Relaxed surfaces of Ag4Bi2O5 (Pnna)

Miller indices refer to the conventional cell with roughly a = 14.3 Å, b = 5.7 Å, c = 8.8 Å. A slab's termination, or an adsorbate's site, needn't be the most stable one. Unless it was free, the lattice is the bulk crystal's, which may come from another functional.

A (101) slab (32 Ag, 16 Bi and 40 O atoms), relaxed in r2SCAN:
88
Lattice="5.8357 0 0 0 16.7419 0 0 0 28.9571" pbc="T T F"
Bi 0.171 0.323 7.378
O 3.927 0.447 7.442
Bi 2.747 8.694 7.378
O 4.827 8.818 7.442
O 0.659 2.118 8.119
O 2.259 10.489 8.119
Ag 5.662 7.214 8.492
Ag 3.091 15.585 8.492
Ag 3.141 1.895 8.77
Ag 5.612 10.266 8.77
Bi 2.715 5.385 9.288
O 2.732 7.757 9.316
Bi 0.203 13.756 9.288
O 0.186 16.128 9.316
O 0.639 5.506 9.396
O 2.278 13.877 9.396
Ag 5.787 2.849 9.968
Ag 2.966 11.22 9.968
O 2.516 3.335 10.185
O 0.402 11.706 10.185
Ag 1.589 0.364 10.744
Ag 1.328 8.735 10.744
Ag 4.512 0.284 10.759
Ag 4.241 8.655 10.759
O 3.189 5.641 11.308
Ag 5.822 6.164 11.308
O 5.565 14.012 11.308
Ag 2.931 14.535 11.308
O 5.114 3.486 11.953
O 3.64 11.856 11.953
O 3.046 1.194 12.186
Bi 3.039 3.525 12.214
O 5.708 9.565 12.186
Bi 5.714 11.896 12.214
Ag 2.761 7.115 12.765
Ag 0.157 15.486 12.765
Ag 0.099 1.824 12.925
Ag 2.819 10.195 12.925
O 5.356 6.808 13.246
O 3.397 15.179 13.246
O 0.848 0.271 14.113
O 2.07 8.642 14.113
Bi 2.944 0.209 14.269
Bi 5.81 8.58 14.269
Bi 0.026 5.076 14.688
Bi 2.892 13.447 14.688
O 3.766 5.014 14.844
O 4.988 13.385 14.844
O 0.479 6.848 15.711
O 2.438 15.219 15.711
Ag 3.017 3.462 16.032
Ag 5.737 11.833 16.032
Ag 3.075 6.541 16.192
Ag 5.679 14.912 16.192
Bi 0.121 1.76 16.743
Bi 2.797 10.131 16.743
O 0.128 4.091 16.771
O 2.79 12.462 16.771
O 2.196 1.8 17.004
O 0.722 10.171 17.004
Ag 0.014 7.492 17.649
O 2.647 8.015 17.649
Ag 2.904 15.863 17.649
O 0.271 16.386 17.649
Ag 4.507 4.921 18.213
Ag 1.595 5.002 18.198
Ag 4.246 13.292 18.213
Ag 1.323 13.373 18.198
O 5.434 1.951 18.772
O 3.319 10.322 18.772
Ag 2.869 2.436 18.989
Ag 0.048 10.807 18.989
O 3.104 5.899 19.641
O 5.196 8.15 19.561
O 5.65 14.27 19.641
O 3.557 16.521 19.561
Bi 3.121 8.271 19.669
Bi 5.633 16.642 19.669
Ag 0.223 3.39 20.187
Ag 2.695 11.761 20.187
Ag 0.173 6.442 20.465
Ag 2.744 14.813 20.465
O 3.577 3.168 20.838
O 5.177 11.539 20.838
O 1.009 4.838 21.515
O 1.909 13.209 21.515
Bi 3.089 4.962 21.579
Bi 5.665 13.333 21.579

A (001) slab (32 Ag, 16 Bi and 40 O atoms), relaxed in r2SCAN:
88
Lattice="5.8357 0 0 0 14.2857 0 0 0 33.3955" pbc="T T F"
Bi 0 8.831 7.169
Bi 0 12.598 7.169
O 2.077 8.8 7.309
O 3.759 12.629 7.309
Ag 2.918 10.714 7.407
O 0 10.714 8.257
O 5.317 7.807 8.798
O 0.519 13.621 8.798
Ag 2.773 8.313 9.247
Ag 3.062 13.116 9.247
Ag 4.395 10.661 10.084
Ag 1.44 10.768 10.084
Ag 0.064 8.192 10.785
Ag 5.771 13.237 10.785
O 3.313 7.784 11.191
O 2.522 13.645 11.191
Bi 2.846 1.615 11.582
Bi 2.99 5.528 11.582
O 0.771 1.635 11.718
O 5.065 5.507 11.718
O 2.918 10.714 11.747
Ag 0 3.571 11.82
Ag 0 10.714 12.684
O 2.918 3.571 12.843
O 0.744 8.761 12.772
O 5.091 12.667 12.772
Bi 2.83 8.74 12.993
Bi 3.005 12.689 12.993
O 3.304 0.657 13.376
O 2.532 6.486 13.376
Ag 0.089 1.138 13.656
Ag 5.747 6.004 13.656
Ag 4.376 3.536 14.515
Ag 1.46 3.607 14.515
Ag 2.838 1.128 15.387
Ag 2.998 6.015 15.387
O 5.432 0.648 15.626
O 0.404 6.495 15.626
Bi 0.03 8.743 15.955
O 2.125 8.787 16.038
O 3.71 12.642 16.038
Bi 5.806 12.685 15.955
O 0 3.571 16.191
Ag 2.918 10.714 16.178
Ag 2.918 3.571 17.217
O 0 10.714 17.205
Bi 0.03 1.601 17.44
O 2.125 1.644 17.357
O 3.71 5.499 17.357
Bi 5.806 5.542 17.44
O 5.432 7.791 17.769
O 0.404 13.638 17.769
Ag 2.838 8.271 18.008
Ag 2.998 13.158 18.008
Ag 4.376 10.679 18.88
Ag 1.46 10.75 18.88
Ag 0.089 8.281 19.74
Ag 5.747 13.147 19.74
O 3.304 7.8 20.02
O 2.532 13.629 20.02
Bi 2.83 1.597 20.403
Bi 3.005 5.546 20.403
O 0.744 1.618 20.623
O 5.091 5.525 20.623
O 2.918 10.714 20.552
Ag 0 3.571 20.711
O 2.918 3.571 21.649
Ag 0 10.714 21.575
O 0.771 8.778 21.677
O 5.065 12.65 21.677
Bi 2.846 8.758 21.814
Bi 2.99 12.67 21.814
O 3.313 0.641 22.205
O 2.522 6.502 22.205
Ag 0.064 1.049 22.61
Ag 5.771 6.094 22.61
Ag 4.395 3.518 23.311
Ag 1.44 3.625 23.311
Ag 2.773 1.17 24.149
Ag 3.062 5.973 24.149
O 5.317 0.664 24.597
O 0.519 6.479 24.597
O 0 3.571 25.139
Ag 2.918 3.571 25.988
O 2.077 1.657 26.086
O 3.759 5.486 26.086
Bi 0 1.688 26.227
Bi 0 5.455 26.227

A (102) slab (48 Ag, 24 Bi and 60 O atoms), relaxed in r2SCAN with the first 84 atoms held:
132
Lattice="5.8357 0 0 0 29.8754 0 0 0 31.6386" pbc="T T F"
Ag 2.918 13.912 12.161
Ag 0.064 26.317 12.209
O 2.918 28.85 12.163
O 3.231 3.481 12.521
Ag 0.064 4.001 12.505
O 3.231 25.877 12.486
Bi 0.023 11.965 12.561
O 2.125 12.021 12.572
Ag 1.459 6.631 12.68
Ag 4.377 6.577 12.697
Bi 2.941 1.244 12.816
O 5.043 1.188 12.805
Ag 2.982 9.208 12.872
O 0.313 9.727 12.856
O 0.313 17.207 12.891
O 0 14.234 13.214
Ag 2.982 16.767 13.168
Ag 0 29.172 13.216
O 5.043 23.816 13.532
Bi 2.941 23.857 13.492
O 0.793 27.374 13.932
Bi 2.895 27.333 13.972
O 0 7.081 14.25
Ag 0 22.019 14.248
Ag 2.854 4.548 14.296
O 5.523 4.108 14.573
O 5.523 11.588 14.608
Ag 2.854 12.107 14.592
Bi 2.895 20.071 14.648
O 0.793 20.127 14.659
Ag 1.459 14.738 14.767
Ag 4.377 14.684 14.784
O 3.711 9.294 14.892
Bi 5.813 9.351 14.903
O 2.605 17.834 14.943
Ag 5.771 17.315 14.96
O 2.605 25.313 14.978
Ag 2.918 7.403 15.303
O 2.918 22.34 15.301
Ag 5.771 24.874 15.255
O 3.711 2.047 15.619
Bi 5.813 2.088 15.579
O 2.125 5.606 16.02
Bi 0.023 5.565 16.06
Ag 2.918 0.25 16.336
O 2.918 15.188 16.337
Ag 0.064 12.655 16.383
O 3.231 12.215 16.66
O 3.231 19.695 16.695
Ag 0.064 20.214 16.679
Bi 0.023 28.178 16.736
O 2.125 28.234 16.746
Ag 1.459 22.845 16.855
Ag 4.377 22.79 16.871
O 5.043 17.401 16.98
Bi 2.941 17.457 16.99
Ag 2.982 25.421 17.047
O 0.313 25.94 17.03
O 0.313 3.545 17.066
Ag 2.982 3.105 17.342
O 0 0.572 17.389
Ag 0 15.51 17.39
Bi 2.941 10.195 17.666
O 5.043 10.154 17.706
O 0.793 13.712 18.107
Bi 2.895 13.671 18.147
Ag 0 8.356 18.423
O 0 23.295 18.424
Ag 2.854 20.761 18.471
O 5.523 20.322 18.747
Bi 2.895 6.409 18.823
O 0.793 6.465 18.833
O 5.523 27.801 18.783
Ag 2.854 28.32 18.766
Ag 1.459 1.076 18.942
Ag 4.377 1.022 18.958
Ag 5.771 3.652 19.134
O 2.605 4.172 19.118
O 3.711 25.507 19.067
Bi 5.813 25.564 19.077
O 2.605 11.651 19.153
Ag 5.771 11.212 19.43
O 2.918 8.678 19.476
Ag 2.918 23.616 19.477
Bi 0.005 29.384 7.318
O 3.757 29.4 7.36
Ag 2.913 27.599 8.013
O 2.064 25.749 8.482
Bi 5.814 25.747 8.467
O 0.434 0.937 8.644
O 0 27.881 8.882
Ag 3.025 0.52 9.07
Bi 2.842 7.538 9.524
O 4.928 7.594 9.474
Ag 5.783 5.789 10.081
O 5.395 25.371 10.379
Bi 2.844 3.802 10.475
O 0.766 3.915 10.509
Ag 2.789 25.854 10.461
Ag 4.403 28.336 10.634
Ag 1.423 28.432 10.612
Ag 5.743 1.135 10.69
O 2.533 1.597 10.785
O 2.456 9.002 10.83
O 2.89 6.057 11.093
Ag 5.709 8.628 11.141
O 3.772 15.704 11.52
Bi 0.024 15.699 11.617
Bi 5.812 21.829 20.022
O 2.064 21.824 20.118
O 2.946 1.596 20.545
Ag 0.127 28.9 20.497
O 3.38 28.526 20.809
O 3.302 6.056 20.854
Ag 0.093 6.518 20.948
Ag 4.413 9.096 21.027
Ag 1.432 9.192 21.004
O 5.07 3.738 21.13
Bi 2.992 3.851 21.164
Ag 3.046 11.675 21.177
O 0.44 12.158 21.259
Ag 0.053 1.863 21.558
Bi 2.994 0.115 22.115
O 0.907 0.059 22.165
Ag 2.81 7.133 22.568
O 0 9.647 22.756
O 5.402 6.716 22.995
Bi 0.021 11.781 23.171
O 3.772 11.78 23.157
Ag 2.923 9.929 23.626
O 2.079 8.128 24.279
Bi 5.831 8.144 24.32

A (100) slab (16 Ag, 8 Bi and 20 O atoms), relaxed in r2SCAN:
44
Lattice="5.8357 0 0 0 8.7299 0 0 0 27.478" pbc="T T F"
O 2.364 0.958 7.257
O 0.554 3.407 7.257
Ag 5.725 1.474 7.668
Ag 3.029 2.891 7.668
O 3.766 4.828 8.222
O 4.987 8.267 8.222
Bi 0.014 5.018 8.314
Bi 2.904 8.077 8.314
Ag 1.459 2.182 10.073
Ag 2.924 4.848 10.127
Ag 5.83 8.247 10.127
O 2.875 0.456 10.191
Ag 4.377 2.182 10.153
O 0.043 3.909 10.191
O 2.141 5.076 12.075
O 0.777 8.019 12.075
Bi 0.04 5.157 12.178
Bi 2.878 7.938 12.178
Ag 0.076 1.271 12.549
Ag 2.842 3.094 12.549
O 3.259 1.092 13.066
O 5.494 3.273 13.066
O 0.341 5.457 14.412
O 2.576 7.638 14.412
Ag 2.993 5.636 14.929
Ag 5.76 7.459 14.929
Bi 2.958 0.792 15.3
Bi 5.796 3.573 15.3
O 5.058 0.711 15.403
O 3.695 3.654 15.403
O 5.793 4.821 17.287
Ag 1.459 6.547 17.325
O 2.96 8.274 17.287
Ag 0.006 0.483 17.351
Ag 2.912 3.882 17.351
Ag 4.377 6.547 17.405
Bi 2.932 0.653 19.164
Bi 5.821 3.712 19.164
O 0.849 0.463 19.256
O 2.069 3.902 19.256
Ag 2.807 5.839 19.81
Ag 0.111 7.256 19.81
O 5.282 5.323 20.221
O 3.471 7.772 20.221
